Relaxed point defects in CdP2 (P43212)

Each is one defect in a periodic cell, named by the atoms that it adds and removes. Nearby atoms may have rearranged, and its site needn't be the most stable one. Unless it was free, the lattice is the bulk crystal's, which may come from another functional.

Au in place of one Cd atom (AuCd31P64, charge +3), loosely relaxed in r2SCAN:
96
Lattice="10.6356 0 0 0 10.6356 0 0 0 19.8375" pbc="T T T"
Cd 8.537 0.986 0.882
Cd 3.376 6.065 0.891
Cd 8.634 6.164 0.909
Cd 3.35 0.835 0.989
P 1.53 4.315 1.247
P 6.853 4.29 1.339
P 6.975 9.649 1.334
P 1.574 9.628 1.528
P 10.566 5.281 2.385
P 2.493 2.816 2.5
P 7.919 2.827 2.544
P 5.202 5.148 2.522
P 2.65 8.018 2.47
P 8.033 8.145 2.505
P 5.284 10.486 2.467
P 0.181 10.406 3.123
P 4.386 8.825 3.505
P 9.575 3.814 3.636
P 4.168 3.633 3.691
P 9.584 8.805 3.929
Cd 6.006 1.821 4.008
Au 0.626 2.243 4.013
Cd 6.184 7.046 3.974
Cd 0.818 6.997 4.051
P 1.579 0.257 4.922
Cd 3.772 9.581 5.816
Cd 3.395 4.474 5.967
Cd 8.81 4.636 5.956
Cd 8.615 9.926 5.979
P 6.906 1.132 6.29
P 1.666 6.368 6.34
P 6.931 6.407 6.308
P 0.651 0.567 6.931
P 5.384 0.084 7.425
P 2.115 2.357 7.425
P 5.372 5.379 7.431
P 7.769 2.775 7.466
P 0.111 5.424 7.505
P 2.563 8.039 7.462
P 7.794 8.05 7.542
P 1.068 9.349 8.311
P 6.23 3.755 8.644
P 0.977 3.748 8.656
P 6.279 9.109 8.658
Cd 4.328 1.947 8.919
Cd 4.501 7.267 9.018
Cd 9.883 7.425 8.976
Cd 9.598 2.274 9.177
Cd 1.912 9.846 10.785
Cd 1.962 4.489 10.931
Cd 7.257 4.53 10.889
Cd 7.231 9.813 10.925
P 3.744 1.029 11.223
P 3.756 6.336 11.229
P 9.103 6.386 11.203
P 9.059 0.993 11.251
P 2.704 7.88 12.34
P 0.083 0.118 12.405
P 5.372 0.151 12.428
P 2.727 2.529 12.406
P 8.042 2.542 12.393
P 0.065 5.463 12.417
P 5.389 5.464 12.433
P 8.054 7.873 12.4
P 1.099 1.624 13.584
P 6.413 1.654 13.589
P 1.118 6.968 13.573
P 6.416 6.981 13.584
Cd 4.614 3.492 13.933
Cd 9.925 3.481 13.929
Cd 4.58 8.813 13.922
Cd 9.945 8.798 13.93
Cd 1.848 0.704 15.842
Cd 7.16 0.71 15.843
Cd 7.159 6.039 15.827
Cd 1.854 6.057 15.849
P 3.688 4.234 16.188
P 8.992 4.226 16.19
P 3.682 9.529 16.23
P 9.019 9.552 16.182
P 5.2 5.261 17.345
P 10.504 5.269 17.336
P 2.793 2.593 17.363
P 8.118 2.588 17.39
P 2.784 7.922 17.448
P 8.112 7.922 17.357
P 5.191 10.57 17.38
P 10.523 10.558 17.373
P 9.663 1.576 18.543
P 9.61 6.894 18.531
P 4.282 1.573 18.565
P 4.339 6.898 18.562
Cd 0.841 3.397 18.82
Cd 6.136 3.379 18.868
Cd 6.191 8.701 18.888
Cd 0.795 8.723 18.972

Au in place of one Cd atom (AuCd31P64, charge +2, atomic moments summing to 0.5 μB), loosely relaxed in r2SCAN:
96
Lattice="10.6356 0 0 0 10.6356 0 0 0 19.8375" pbc="T T T"
Cd 3.39 6.093 0.91
Cd 8.634 6.131 0.895
Cd 3.348 0.82 0.983
Cd 8.788 0.918 1.085
P 1.538 4.331 1.236
P 7.017 9.662 1.301
P 6.871 4.257 1.352
P 1.567 9.61 1.505
P 10.582 5.311 2.388
P 5.314 10.497 2.438
P 2.477 2.806 2.469
P 5.21 5.134 2.518
P 2.66 8.025 2.48
P 7.987 8.104 2.47
P 7.961 2.832 2.585
P 0.07 10.413 2.936
P 4.387 8.885 3.518
P 4.15 3.624 3.672
P 9.59 3.873 3.674
P 9.559 8.809 3.842
Cd 6.001 1.828 3.986
Cd 6.128 7.057 3.964
Au 0.653 2.312 4.077
Cd 0.832 7.051 4.056
P 1.427 0.268 4.945
Cd 3.675 9.649 5.786
Cd 8.526 9.894 5.872
Cd 3.339 4.427 5.969
Cd 8.788 4.672 5.976
P 6.867 1.136 6.282
P 1.642 6.373 6.339
P 6.89 6.414 6.3
P 0.632 0.615 7.02
P 5.342 0.094 7.418
P 5.341 5.368 7.42
P 2.133 2.402 7.481
P 7.753 2.773 7.453
P 0.094 5.436 7.523
P 2.551 8.052 7.453
P 7.766 8.061 7.516
P 1.059 9.363 8.333
P 6.227 3.76 8.639
P 6.253 9.119 8.642
P 0.961 3.775 8.693
Cd 4.336 1.957 8.945
Cd 4.477 7.263 8.997
Cd 9.858 7.45 8.965
Cd 9.617 2.189 9.093
Cd 1.92 9.847 10.786
Cd 7.269 4.536 10.875
Cd 7.223 9.813 10.91
Cd 1.956 4.492 10.956
P 3.754 1.03 11.243
P 9.066 0.986 11.228
P 3.76 6.336 11.229
P 9.107 6.398 11.205
P 2.714 7.881 12.341
P 0.087 0.122 12.399
P 5.382 0.147 12.441
P 2.733 2.528 12.422
P 8.054 2.537 12.369
P 0.06 5.472 12.432
P 5.397 5.458 12.426
P 8.05 7.878 12.401
P 1.097 1.622 13.591
P 6.439 1.649 13.589
P 1.122 6.977 13.579
P 6.425 6.967 13.59
Cd 4.634 3.485 13.936
Cd 9.924 3.473 13.928
Cd 4.591 8.802 13.926
Cd 9.947 8.809 13.93
Cd 1.855 0.697 15.847
Cd 7.182 6.011 15.833
Cd 1.875 6.051 15.849
Cd 7.184 0.713 15.857
P 3.715 4.231 16.195
P 9.008 4.188 16.205
P 3.692 9.523 16.221
P 9.038 9.547 16.194
P 10.523 5.255 17.324
P 2.804 2.592 17.361
P 8.134 2.564 17.433
P 5.23 5.245 17.361
P 2.808 7.91 17.446
P 8.128 7.908 17.353
P 5.201 10.566 17.369
P 10.541 10.556 17.386
P 9.625 6.875 18.526
P 9.667 1.545 18.593
P 4.288 1.559 18.558
P 4.361 6.886 18.563
Cd 0.84 3.378 18.823
Cd 6.15 3.351 18.894
Cd 6.211 8.706 18.882
Cd 0.819 8.703 18.954

Au in place of one Cd atom (AuCd63P128, charge +1), relaxed in r2SCAN:
192
Lattice="10.6356 10.6356 0 -10.6356 10.6356 0 0 0 19.8375" pbc="T T T"
Cd -1.99 6.138 0.943
Cd 3.343 6.128 0.96
Cd 3.331 11.449 0.953
Cd 8.628 11.445 0.952
Cd -7.304 11.537 1.047
Cd -1.974 11.454 0.96
Cd -1.978 16.768 0.963
Cd 3.331 16.767 0.969
P -3.779 4.283 1.29
P 1.532 4.306 1.316
P -3.792 9.621 1.298
P 1.527 9.607 1.298
P 6.832 9.611 1.304
P -3.789 14.932 1.303
P 1.522 14.93 1.311
P -9.138 9.702 1.41
P -2.775 2.777 2.49
P -0.108 5.191 2.463
P -8.097 8.118 2.474
P -2.755 8.112 2.453
P 2.56 8.1 2.465
P 7.899 8.126 2.46
P -5.412 10.506 2.511
P -0.094 10.508 2.497
P 5.208 10.509 2.499
P -2.756 13.424 2.466
P 2.556 13.417 2.464
P -5.412 15.834 2.498
P -0.104 15.825 2.509
P 5.23 15.808 2.494
P 2.479 2.81 2.605
P 10.508 10.598 2.629
P -1.023 3.548 3.577
P -6.434 8.972 3.649
P -1.129 8.998 3.652
P 4.186 8.995 3.663
P -6.442 14.337 3.681
P -1.135 14.317 3.67
P 4.183 14.309 3.658
P -1.13 19.645 3.713
Cd -4.619 7.143 3.991
Cd 0.673 7.147 3.994
Cd 6.011 7.167 4.008
Cd -4.634 12.486 4.01
Cd 0.678 12.478 4.008
Cd 5.971 12.462 4.029
Cd 0.679 17.789 4.019
Au 0.662 1.91 4.107
Cd -1.747 4.538 5.896
Cd 3.498 4.671 5.915
Cd -7.105 9.9 5.916
Cd -1.819 9.958 5.915
Cd 3.48 9.96 5.922
Cd 8.782 9.961 5.944
Cd -1.836 15.275 5.93
Cd 3.489 15.263 5.921
P -8.956 11.699 6.131
P -3.614 6.413 6.223
P 1.642 6.457 6.258
P -3.661 11.766 6.255
P 1.644 11.773 6.264
P 6.954 11.755 6.273
P -3.673 17.089 6.269
P 1.653 17.069 6.261
P 2.537 2.721 7.352
P -5.135 5.398 7.382
P 0.159 5.403 7.432
P -2.743 8.055 7.436
P -10.467 10.734 7.364
P -5.156 10.71 7.413
P 0.141 10.734 7.427
P 5.444 10.732 7.436
P 0.142 16.048 7.426
P -5.182 16.062 7.433
P 2.54 8.076 7.457
P 7.855 8.075 7.475
P -2.78 13.391 7.467
P 2.545 13.393 7.467
P 7.871 13.365 7.462
P 2.561 18.683 7.459
P 1.078 3.748 8.58
P -4.25 9.084 8.604
P 1.04 9.109 8.627
P 6.347 9.109 8.631
P -4.3 14.421 8.619
P 1.037 14.425 8.628
P 6.374 14.419 8.616
P 1.051 19.748 8.589
Cd -0.771 1.957 8.95
Cd -6.088 7.271 8.949
Cd -6.129 12.586 8.933
Cd -0.79 7.292 8.97
Cd 4.515 7.305 8.973
Cd -0.802 12.615 8.968
Cd 4.516 12.621 8.972
Cd -0.793 17.937 8.962
Cd -3.324 4.5 10.883
Cd 2.004 4.486 10.865
Cd -8.648 9.821 10.864
Cd -3.318 9.811 10.876
Cd 1.997 9.821 10.885
Cd 7.309 9.819 10.886
Cd -3.329 15.132 10.882
Cd 1.993 15.135 10.885
P -1.515 6.338 11.217
P 3.804 6.338 11.219
P -6.839 11.66 11.209
P -1.512 11.656 11.223
P 3.807 11.661 11.226
P 9.129 11.654 11.211
P -1.508 16.974 11.221
P 3.812 16.971 11.211
P 0.113 0.122 12.415
P -5.206 5.442 12.42
P 0.115 5.435 12.405
P 5.429 5.443 12.42
P -2.545 7.845 12.384
P 2.77 7.843 12.382
P -5.211 10.761 12.403
P 0.113 10.759 12.421
P 5.431 10.762 12.424
P -7.866 13.161 12.382
P -2.549 13.161 12.387
P 2.772 13.166 12.39
P 8.093 13.161 12.377
P 0.114 16.08 12.426
P -2.547 18.48 12.385
P 2.774 18.483 12.371
P 1.145 1.629 13.58
P 1.147 6.939 13.575
P 6.464 6.949 13.583
P -4.176 6.955 13.581
P -4.179 12.262 13.577
P 1.143 12.269 13.584
P 6.469 12.268 13.581
P 1.151 17.595 13.578
Cd -0.667 3.47 13.92
Cd -5.993 8.798 13.925
Cd -0.664 8.782 13.924
Cd 4.65 8.786 13.922
Cd -5.987 14.106 13.92
Cd -0.67 14.107 13.929
Cd 4.654 14.106 13.927
Cd -0.67 19.428 13.925
Cd -3.466 5.992 15.837
Cd 1.852 5.993 15.838
Cd -8.789 11.326 15.845
Cd -3.472 11.315 15.843
Cd 1.851 11.308 15.84
Cd 7.172 11.309 15.84
Cd -3.461 16.635 15.844
Cd 1.843 16.642 15.852
P -1.628 4.178 16.183
P 3.692 4.177 16.184
P -6.957 9.512 16.206
P -1.632 9.502 16.177
P 3.691 9.496 16.18
P 9.014 9.5 16.188
P -1.625 14.825 16.19
P 3.685 14.822 16.183
P -0.123 5.216 17.343
P 5.198 5.216 17.345
P -0.125 10.536 17.34
P 5.196 10.534 17.34
P 10.514 10.547 17.348
P 5.189 15.863 17.343
P -2.528 2.557 17.385
P -7.852 7.895 17.415
P -2.529 7.877 17.374
P 2.79 7.874 17.38
P -5.45 10.545 17.372
P -7.849 13.202 17.394
P -2.527 13.197 17.382
P 2.789 13.194 17.379
P -0.119 15.858 17.355
P -2.517 18.514 17.389
P -1.022 6.843 18.535
P 4.297 6.838 18.542
P -1.02 12.16 18.542
P 4.295 12.157 18.54
P -1.019 1.53 18.551
P -6.338 6.848 18.557
P -6.354 12.166 18.577
P -1.009 17.489 18.557
Cd 0.816 3.345 18.901
Cd 6.135 8.649 18.875
Cd -4.492 8.652 18.885
Cd 0.816 8.653 18.877
Cd -4.499 13.969 18.885
Cd 0.82 13.97 18.886
Cd 6.126 13.967 18.872
Cd 0.804 19.343 18.931

Au in place of one Cd atom (AuCd63P128, charge -1), relaxed in r2SCAN:
192
Lattice="10.6356 10.6356 0 -10.6356 10.6356 0 0 0 19.8375" pbc="T T T"
Cd -1.97 6.116 0.98
Cd 3.322 6.107 0.965
Cd -1.989 11.449 0.965
Cd 3.341 11.447 0.965
Cd 8.699 11.448 1.01
Cd -7.334 11.49 0.996
Cd -1.991 16.772 0.967
Cd 3.332 16.782 0.975
P -3.782 4.284 1.315
P 1.525 4.282 1.318
P -9.138 9.644 1.326
P -3.799 9.613 1.301
P 1.524 9.609 1.298
P 6.851 9.62 1.296
P -3.803 14.927 1.302
P 1.521 14.933 1.3
P 2.463 2.749 2.536
P -2.733 2.787 2.483
P -0.113 5.166 2.506
P -8.087 8.121 2.46
P -2.761 8.105 2.46
P 2.559 8.101 2.459
P 7.883 8.113 2.463
P -5.426 10.512 2.496
P -0.103 10.505 2.497
P 5.221 10.507 2.499
P -2.768 13.421 2.467
P 2.557 13.425 2.461
P -5.434 15.811 2.503
P -0.103 15.829 2.502
P 5.22 15.825 2.498
P 10.567 10.585 2.584
P -1.041 3.589 3.676
P -6.457 9.007 3.662
P -1.134 8.996 3.66
P 4.184 8.998 3.658
P -6.49 14.302 3.652
P -1.14 14.321 3.662
P 4.185 14.318 3.661
P -1.128 19.657 3.66
Au 0.675 1.863 4.006
Cd 0.67 7.132 3.986
Cd -4.649 7.169 4.004
Cd 5.998 7.154 3.988
Cd -4.669 12.489 4.003
Cd 0.673 12.481 3.997
Cd 6.016 12.485 3.992
Cd 0.668 17.823 4
Cd -1.819 4.617 5.864
Cd 3.449 4.619 5.908
Cd -7.214 10.016 5.895
Cd -1.851 9.962 5.913
Cd 3.476 9.958 5.917
Cd 8.809 9.993 5.899
Cd -1.852 15.285 5.919
Cd 3.473 15.286 5.915
P -9.055 11.812 6.142
P -3.67 6.445 6.25
P 1.63 6.457 6.257
P -3.688 11.776 6.257
P 1.634 11.775 6.258
P 6.946 11.776 6.262
P -3.688 17.095 6.259
P 1.634 17.097 6.256
P 2.506 2.739 7.423
P -5.184 5.423 7.414
P 0.123 5.42 7.417
P 7.851 8.09 7.447
P -5.198 10.732 7.405
P 0.126 10.74 7.419
P 5.443 10.741 7.424
P -10.495 10.755 7.388
P -5.199 16.052 7.409
P 0.127 16.063 7.419
P 2.534 18.729 7.444
P -2.785 8.077 7.453
P 2.528 8.08 7.458
P -2.794 13.401 7.46
P 2.531 13.401 7.458
P 7.85 13.402 7.451
P 1.028 3.792 8.608
P -4.294 9.116 8.611
P 1.023 9.117 8.621
P 6.345 9.113 8.618
P -4.309 14.429 8.619
P 1.023 14.437 8.618
P 6.345 14.433 8.616
P 1.026 19.768 8.605
Cd -0.804 1.975 8.932
Cd -6.137 7.307 8.941
Cd -0.812 7.295 8.949
Cd 4.508 7.299 8.95
Cd -6.166 12.615 8.927
Cd -0.817 12.624 8.953
Cd 4.509 12.623 8.958
Cd -0.811 17.958 8.95
Cd -3.331 4.507 10.869
Cd 1.984 4.5 10.858
Cd -8.652 9.828 10.861
Cd -3.337 9.821 10.868
Cd 1.986 9.825 10.874
Cd 7.308 9.828 10.87
Cd -3.335 15.144 10.867
Cd 1.987 15.144 10.874
P -1.518 6.345 11.217
P 3.798 6.343 11.214
P -6.836 11.666 11.212
P -1.521 11.662 11.214
P 3.801 11.663 11.219
P 9.12 11.669 11.209
P -1.518 16.984 11.213
P 3.8 16.985 11.21
P 0.104 0.128 12.411
P -5.214 5.447 12.413
P 0.107 5.443 12.413
P 5.421 5.445 12.415
P -2.555 7.849 12.38
P 2.763 7.848 12.378
P -5.215 10.764 12.413
P 0.103 10.764 12.416
P 5.425 10.763 12.418
P -7.873 13.168 12.378
P -2.557 13.168 12.376
P 2.764 13.169 12.381
P 8.083 13.17 12.376
P 0.104 16.083 12.415
P -2.554 18.487 12.379
P 2.762 18.489 12.374
P 1.139 1.632 13.578
P 1.139 6.949 13.578
P -4.18 6.952 13.58
P 6.457 6.951 13.578
P -4.18 12.269 13.578
P 1.138 12.27 13.58
P 6.46 12.27 13.579
P 1.141 17.59 13.578
Cd -0.673 3.472 13.922
Cd -5.996 8.792 13.921
Cd -0.674 8.788 13.92
Cd 4.643 8.789 13.92
Cd -5.995 14.108 13.92
Cd -0.677 14.109 13.918
Cd 4.648 14.11 13.92
Cd -0.673 19.43 13.92
Cd -3.471 5.99 15.841
Cd 1.843 5.991 15.842
Cd -8.793 11.315 15.844
Cd -3.479 11.31 15.842
Cd 1.846 11.309 15.84
Cd 7.169 11.316 15.843
Cd -3.474 16.631 15.842
Cd 1.847 16.635 15.842
P -1.632 4.179 16.182
P 3.684 4.18 16.18
P -6.955 9.498 16.181
P -1.636 9.497 16.178
P 3.684 9.497 16.18
P 9.004 9.5 16.179
P -1.635 14.816 16.177
P 3.685 14.818 16.178
P -0.125 5.21 17.347
P 5.19 5.215 17.343
P -5.45 10.534 17.347
P -0.129 10.531 17.341
P 5.192 10.532 17.34
P 10.508 10.534 17.346
P 5.191 15.849 17.346
P -0.128 15.851 17.339
P -2.528 2.556 17.386
P -7.855 7.878 17.388
P -2.532 7.872 17.381
P 2.786 7.873 17.382
P -7.852 13.194 17.383
P -2.534 13.193 17.38
P 2.788 13.192 17.378
P -2.529 18.51 17.379
P -6.347 6.837 18.543
P -1.03 6.833 18.544
P 4.29 6.838 18.546
P -1.028 12.156 18.541
P 4.294 12.156 18.539
P -1.024 17.475 18.543
P -1.029 1.515 18.553
P -6.355 12.153 18.551
Cd 0.81 3.329 18.912
Cd 0.807 8.645 18.885
Cd -4.508 8.651 18.887
Cd 6.132 8.652 18.891
Cd -4.516 13.963 18.889
Cd 0.812 13.97 18.883
Cd 6.136 13.97 18.899
Cd 0.81 19.302 18.915

Au in place of one Cd atom (AuCd63P128, atomic moments summing to 0.5 μB), loosely relaxed in r2SCAN:
192
Lattice="10.6356 10.6356 0 -10.6356 10.6356 0 0 0 19.8375" pbc="T T T"
Cd -1.978 6.13 0.96
Cd 3.335 6.123 0.962
Cd -7.3 11.528 1.019
Cd -1.979 11.453 0.962
Cd 3.333 11.451 0.957
Cd 8.637 11.465 0.964
Cd -1.979 16.773 0.968
Cd 3.331 16.775 0.969
P -3.785 4.289 1.298
P 1.533 4.294 1.314
P -3.792 9.62 1.3
P 1.527 9.61 1.298
P 6.84 9.62 1.302
P -3.79 14.936 1.299
P 1.521 14.934 1.306
P -9.133 9.695 1.381
P -2.768 2.784 2.485
P -0.11 5.173 2.483
P -8.096 8.126 2.467
P -2.755 8.109 2.454
P 2.56 8.102 2.461
P 7.904 8.133 2.463
P -5.415 10.509 2.506
P -0.097 10.509 2.497
P 5.212 10.512 2.499
P -2.76 13.425 2.463
P 2.555 13.423 2.462
P -5.416 15.831 2.497
P -0.101 15.831 2.509
P 5.222 15.821 2.496
P 2.478 2.78 2.559
P 10.528 10.612 2.601
P -1.048 3.57 3.622
P -6.445 8.99 3.655
P -1.129 8.998 3.655
P 4.185 9 3.661
P -6.462 14.327 3.658
P -1.137 14.321 3.666
P 4.181 14.318 3.658
P -1.12 19.664 3.698
Cd 0.672 7.139 3.989
Cd -4.63 7.158 3.994
Cd 6.009 7.166 3.998
Cd -4.651 12.494 4.005
Cd 0.675 12.481 4.003
Cd 5.984 12.476 4.016
Cd 0.677 17.805 4.013
Au 0.672 1.909 4.078
Cd -1.781 4.569 5.889
Cd 3.475 4.647 5.904
Cd -7.152 9.946 5.913
Cd -1.833 9.962 5.912
Cd 3.476 9.958 5.92
Cd 8.79 9.977 5.936
Cd -1.844 15.278 5.925
Cd 3.481 15.273 5.92
P -9.009 11.732 6.144
P -3.64 6.426 6.232
P 1.636 6.455 6.256
P -3.673 11.77 6.255
P 1.639 11.773 6.262
P 6.946 11.766 6.268
P -3.682 17.092 6.265
P 1.644 17.082 6.262
P 2.524 2.724 7.377
P -5.157 5.409 7.395
P 0.143 5.409 7.427
P -2.759 8.063 7.44
P -10.486 10.732 7.388
P -5.173 10.717 7.41
P 0.134 10.736 7.424
P 5.442 10.734 7.431
P -5.193 16.055 7.421
P 0.135 16.053 7.424
P 2.534 8.076 7.457
P 7.852 8.08 7.465
P -2.787 13.394 7.464
P 2.538 13.395 7.463
P 7.86 13.379 7.461
P 2.549 18.701 7.46
P 1.056 3.763 8.587
P -4.267 9.094 8.606
P 1.033 9.112 8.624
P 6.344 9.11 8.627
P -4.306 14.423 8.618
P 1.03 14.428 8.624
P 6.36 14.426 8.616
P 1.041 19.752 8.607
Cd -0.785 1.962 8.944
Cd -6.108 7.284 8.947
Cd -6.148 12.596 8.927
Cd -0.8 7.292 8.96
Cd 4.51 7.3 8.961
Cd -0.809 12.618 8.962
Cd 4.513 12.621 8.965
Cd -0.801 17.943 8.959
Cd -3.327 4.502 10.876
Cd 1.995 4.489 10.858
Cd -8.647 9.822 10.868
Cd -3.326 9.814 10.871
Cd 1.991 9.823 10.879
Cd 7.308 9.823 10.878
Cd -3.333 15.137 10.873
Cd 1.989 15.139 10.88
P -1.517 6.34 11.216
P 3.801 6.339 11.216
P -6.837 11.662 11.21
P -1.516 11.658 11.22
P 3.803 11.662 11.223
P 9.125 11.66 11.212
P -1.514 16.978 11.218
P 3.807 16.975 11.212
P 0.109 0.124 12.414
P -5.208 5.443 12.417
P 0.112 5.438 12.406
P 5.426 5.444 12.418
P -2.549 7.846 12.383
P 2.767 7.845 12.378
P -5.211 10.762 12.407
P 0.109 10.761 12.419
P 5.427 10.762 12.42
P -7.868 13.164 12.38
P -2.551 13.165 12.382
P 2.768 13.167 12.385
P 8.089 13.165 12.377
P 0.109 16.081 12.421
P -2.55 18.483 12.382
P 2.77 18.483 12.373
P 1.143 1.63 13.579
P 1.144 6.942 13.575
P 6.461 6.95 13.581
P -4.176 6.951 13.581
P -4.178 12.265 13.576
P 1.142 12.269 13.582
P 6.465 12.268 13.58
P 1.147 17.59 13.579
Cd -0.669 3.471 13.92
Cd -5.993 8.793 13.922
Cd -0.667 8.785 13.921
Cd 4.647 8.787 13.919
Cd -5.988 14.106 13.92
Cd -0.672 14.108 13.924
Cd 4.651 14.108 13.924
Cd -0.669 19.427 13.921
Cd -3.468 5.993 15.839
Cd 1.849 5.993 15.839
Cd -8.784 11.321 15.842
Cd -3.472 11.315 15.842
Cd 1.849 11.31 15.839
Cd 7.171 11.312 15.84
Cd -3.465 16.634 15.844
Cd 1.846 16.642 15.849
P -1.63 4.18 16.181
P 3.69 4.181 16.18
P -6.952 9.503 16.192
P -1.632 9.5 16.176
P 3.688 9.498 16.178
P 9.012 9.501 16.184
P -1.626 14.823 16.184
P 3.685 14.823 16.179
P -0.124 5.216 17.342
P 5.195 5.219 17.343
P -0.125 10.535 17.34
P 5.194 10.534 17.339
P 10.513 10.547 17.342
P 5.19 15.859 17.343
P -2.53 2.558 17.384
P -7.852 7.89 17.406
P -2.529 7.877 17.376
P 2.788 7.876 17.379
P -5.447 10.541 17.355
P -7.848 13.2 17.386
P -2.528 13.197 17.38
P 2.788 13.195 17.376
P -0.121 15.858 17.35
P -2.521 18.515 17.387
P -1.019 1.529 18.547
P -1.025 6.84 18.538
P 4.293 6.841 18.542
P -1.022 12.159 18.541
P 4.294 12.159 18.538
P -6.338 6.845 18.551
P -6.35 12.162 18.559
P -1.014 17.486 18.553
Cd 0.819 3.344 18.902
Cd -4.498 8.656 18.886
Cd 0.813 8.651 18.882
Cd 6.133 8.652 18.882
Cd -4.504 13.97 18.885
Cd 0.817 13.971 18.886
Cd 6.128 13.972 18.882
Cd 0.807 19.336 18.92
